Relaxed surfaces of BaMnP2O8 (C2/m)

Miller indices refer to the conventional cell with roughly a = 8.2 Å, b = 5.2 Å, c = 7.8 Å, beta = 93.9°. A slab's termination, or an adsorbate's site, needn't be the most stable one. Unless it was free, the lattice is the bulk crystal's, which may come from another functional.

A (11-2) slab (8 Ba, 8 Mn, 64 O and 16 P atoms), relaxed in r2SCAN+U:
96
Lattice="9.4885 0 0 -1.3689 11.2666 0 0 0 27.1966" pbc="T T F"
O 1.723 5.527 8.065
O 6.466 5.527 8.065
O 2.768 0.849 8.273
O 7.512 0.849 8.273
O -0.063 7.2 8.697
O 4.681 7.201 8.698
O 0.418 9.828 8.651
O 5.162 9.828 8.651
P 1.315 6.563 9.063
P 6.059 6.563 9.064
Mn -0.935 8.744 9.24
Mn 3.809 8.744 9.24
P 1.334 10.958 9.235
P 6.078 10.958 9.235
Ba 1.972 3.121 9.272
Ba 6.716 3.121 9.272
O 2.243 7.76 9.292
O 6.987 7.76 9.292
O 2.767 10.337 9.434
O 7.511 10.336 9.434
O 1.09 5.755 10.401
O 5.834 5.755 10.401
O 2.243 0.161 10.623
O 6.987 0.161 10.623
O -0.257 2.835 10.78
O 4.487 2.835 10.78
O -0.454 8.759 11.005
O 4.29 8.759 11.005
O 3.163 6.652 11.719
O 7.907 6.652 11.719
O 2.588 4.048 11.766
O 7.332 4.048 11.766
Ba 3.305 11.212 12.049
Ba 8.049 11.212 12.049
P 4.029 3.528 12.06
P 8.774 3.528 12.06
Mn 1.651 5.671 12.165
Mn 6.395 5.671 12.165
P -0.691 7.776 12.216
P 4.054 7.776 12.216
O 0.137 4.683 12.568
O 4.881 4.683 12.568
O 0.708 7.247 12.631
O 5.452 7.247 12.631
O 3.94 2.458 13.181
O 8.685 2.458 13.181
O 3.534 8.623 13.349
O 8.278 8.623 13.348
O 1.242 10.747 13.848
O 5.986 10.748 13.848
O 2.205 5.646 14.015
O 6.949 5.646 14.015
O 0.693 0.857 14.566
O 5.437 0.857 14.566
O 1.264 3.421 14.629
O 6.008 3.421 14.628
P 2.092 0.328 14.981
P 6.836 0.328 14.981
Mn -0.25 2.434 15.031
Mn 4.494 2.434 15.031
P 2.116 4.576 15.137
P 6.86 4.576 15.137
Ba 1.472 8.159 15.148
Ba 6.216 8.159 15.147
O 3.558 4.056 15.43
O 8.302 4.056 15.43
O 2.982 1.452 15.477
O 7.726 1.452 15.477
O 0.486 10.612 16.191
O 5.23 10.612 16.191
O 1.658 5.269 16.417
O 6.403 5.269 16.416
O -0.842 7.943 16.573
O 3.903 7.943 16.573
O 0.311 2.349 16.796
O 5.055 2.349 16.796
O 2.01 9.034 17.762
O 6.754 9.034 17.762
O 3.902 0.344 17.904
O 8.646 0.344 17.904
Ba -0.571 4.983 17.925
Ba 4.173 4.983 17.925
P 3.442 8.413 17.962
P 8.187 8.413 17.962
Mn 0.967 10.627 17.956
Mn 5.711 10.627 17.956
P 0.086 1.541 18.133
P 4.83 1.541 18.133
O 1.464 0.904 18.499
O 6.208 0.904 18.499
O -0.385 9.543 18.545
O 4.359 9.543 18.545
O 3.377 7.255 18.924
O 8.122 7.255 18.924
O 4.423 2.577 19.132
O 9.167 2.577 19.132

A (100) slab (6 Ba, 6 Mn, 48 O and 12 P atoms), relaxed in r2SCAN+U:
72
Lattice="9.2446 0 0 3.5587 8.5322 0 0 0 28.0277" pbc="T T F"
O 2.361 1.417 7.306
O 8.763 5.683 7.306
P 2.037 1.385 8.808
P 8.438 5.651 8.808
O 0.785 0.51 8.854
O 7.186 4.776 8.854
O 1.676 2.772 9.359
O 8.077 7.039 9.359
O 3.126 0.715 9.653
O 9.527 4.981 9.653
Mn 4.967 0.274 9.968
Mn 2.124 4.54 9.968
O 5.433 2.113 10.136
O 3.985 4.159 10.092
O 11.834 6.379 10.136
O 10.387 8.425 10.092
Ba 8.173 2.386 10.218
Ba 5.33 6.652 10.218
P 4.841 3.25 11.032
P 11.243 7.517 11.032
O 6.023 4.084 11.505
O 12.425 8.35 11.505
O 1.824 4.262 11.881
O 8.226 8.529 11.881
O 3.964 2.644 12.127
O 10.365 6.91 12.127
O 9.037 2.942 12.663
O 6.194 7.208 12.663
P 10.274 3.76 13.037
P 7.431 8.026 13.037
O 3.36 0.679 13.918
O 1.912 2.836 13.937
O 9.762 4.945 13.918
O 8.314 7.102 13.937
Ba 0.589 0.392 14.014
Mn 3.789 2.525 14.014
Ba 6.99 4.658 14.014
Mn 10.191 6.791 14.014
O 7.061 0.106 14.11
O 5.666 2.215 14.091
O 4.218 4.372 14.11
O 2.823 6.481 14.091
P 6.549 1.29 14.991
P 3.706 5.556 14.991
O 7.787 2.108 15.364
O 4.944 6.374 15.364
O 3.615 2.407 15.901
O 10.017 6.673 15.901
O 5.754 0.788 16.147
O 2.911 5.054 16.147
O 1.556 0.967 16.522
O 7.957 5.233 16.522
P 2.737 1.8 16.996
P 9.139 6.066 16.996
Ba 8.65 2.665 17.81
Ba 5.807 6.931 17.81
O 3.593 0.892 17.936
O 2.146 2.937 17.892
O 9.995 5.158 17.936
O 8.548 7.203 17.892
Mn 5.454 0.51 18.06
Mn 2.611 4.777 18.06
O 7.296 0.07 18.375
O 4.453 4.336 18.375
O 5.903 2.278 18.668
O 3.06 6.544 18.668
O 0.392 0.274 19.173
P 5.542 3.666 19.22
O 6.794 4.54 19.173
P 11.944 7.932 19.22
O 5.217 3.634 20.722
O 11.619 7.9 20.722

A (101) slab (8 Ba, 8 Mn, 64 O and 16 P atoms), relaxed in r2SCAN+U with the first 32 atoms held:
96
Lattice="10.2531 0 0 0 11.5677 0 0 0 26.0833" pbc="T T F"
P 2.563 5.056 11.371
P 7.69 5.056 11.371
Mn 0 3.188 11.719
Mn 5.127 3.188 11.719
Ba 2.563 8.972 11.719
Ba 7.69 8.972 11.719
P 2.563 1.32 12.067
P 7.69 1.32 12.067
O 1.305 2.095 12.566
O 3.821 2.095 12.566
O 6.432 2.095 12.566
O 8.948 2.095 12.566
O 2.563 11.542 12.763
O 7.69 11.542 12.763
O 2.563 5.056 12.894
O 7.69 5.056 12.894
O 0 4.311 13.189
O 5.127 4.311 13.189
O 0 9.392 13.32
O 5.127 9.392 13.32
O 1.258 7.272 13.517
O 3.869 7.272 13.517
O 6.384 7.272 13.517
O 8.995 7.272 13.517
P 0 8.047 14.016
P 5.127 8.047 14.016
Ba 0 0.395 14.364
Ba 5.127 0.395 14.364
Mn 2.563 6.179 14.364
Mn 7.69 6.179 14.364
P 0 4.311 14.712
P 5.127 4.311 14.712
O 0.165 8.755 8.078
O 5.291 8.755 8.078
O 1.249 1.283 8.241
O 6.376 1.283 8.241
O 0.013 3.513 8.219
O 5.139 3.513 8.219
O 3.881 1.296 8.254
O 9.008 1.297 8.254
P 0.008 2.112 8.737
P 5.134 2.112 8.737
Mn 2.566 0.261 9.051
Mn 7.693 0.26 9.051
Ba 0.014 6.123 9.2
Ba 5.14 6.124 9.2
P 0.026 9.584 9.323
P 5.153 9.584 9.324
O 3.8 10.407 9.333
O 8.927 10.407 9.331
O 1.238 10.542 9.621
O 6.364 10.542 9.622
O 0.014 2.026 10.29
O 5.141 2.026 10.29
O 2.589 1.288 10.54
O 7.716 1.288 10.54
O 5.078 8.632 10.542
O 10.204 8.632 10.541
O 2.561 6.39 10.625
O 7.687 6.39 10.625
O 1.297 4.302 10.877
O 3.831 4.303 10.876
O 6.424 4.302 10.877
O 8.957 4.303 10.876
O 1.266 5.065 15.206
O 3.859 5.064 15.207
O 6.393 5.065 15.206
O 8.986 5.064 15.207
O 2.612 0.735 15.542
O 7.738 0.735 15.542
O 0.003 2.977 15.458
O 5.129 2.977 15.458
O 5.1 8.079 15.543
O 10.227 8.079 15.543
O 2.549 7.341 15.793
O 7.676 7.341 15.793
O 1.326 10.393 16.462
O 6.452 10.393 16.462
O 3.89 10.528 16.753
O 9.016 10.527 16.75
P 2.537 11.351 16.76
P 7.664 11.351 16.759
Ba 2.549 3.244 16.883
Ba 7.676 3.244 16.883
Mn 5.123 9.107 17.033
Mn 10.25 9.106 17.033
P 2.556 7.255 17.346
P 7.682 7.255 17.346
O 1.314 8.084 17.842
O 3.809 8.07 17.829
O 6.441 8.084 17.842
O 8.935 8.071 17.829
O 2.551 5.854 17.864
O 7.678 5.854 17.864
O 2.398 0.613 18.005
O 7.526 0.612 18.005
